Relaxed crystal structures

C3N4 (P-43m), relaxed in r2SCAN:
{"group": "P-43m", "cell": {"a": 3.438}, "sites": [["C", "3c", 0, 0.5, 0.5], ["N", "4e", 0.2544, 0.2544, 0.2544]]}

BeCN2 (Pmc21), relaxed in r2SCAN:
{"group": "Pmc2_1", "cell": {"a": 2.504, "b": 4.638, "c": 4.224}, "sites": [["Be", "2a", 0, 0.3338, 0], ["C", "2b", 0.5, 0.8536, 0.0037], ["N", "2a", 0, 0.3086, 0.3986], ["N", "2b", 0.5, 0.862, 0.357]]}

BeCN2 (R-3c), relaxed in r2SCAN:
{"group": "R-3c", "cell": {"a": 10.255, "c": 7.785}, "sites": [["Be", "18e", 0.2949, 0, 0.25], ["C", "18e", 0.8662, 0, 0.25], ["N", "18e", 0.1319, 0, 0.25], ["N", "18e", 0.7374, 0, 0.25]]}
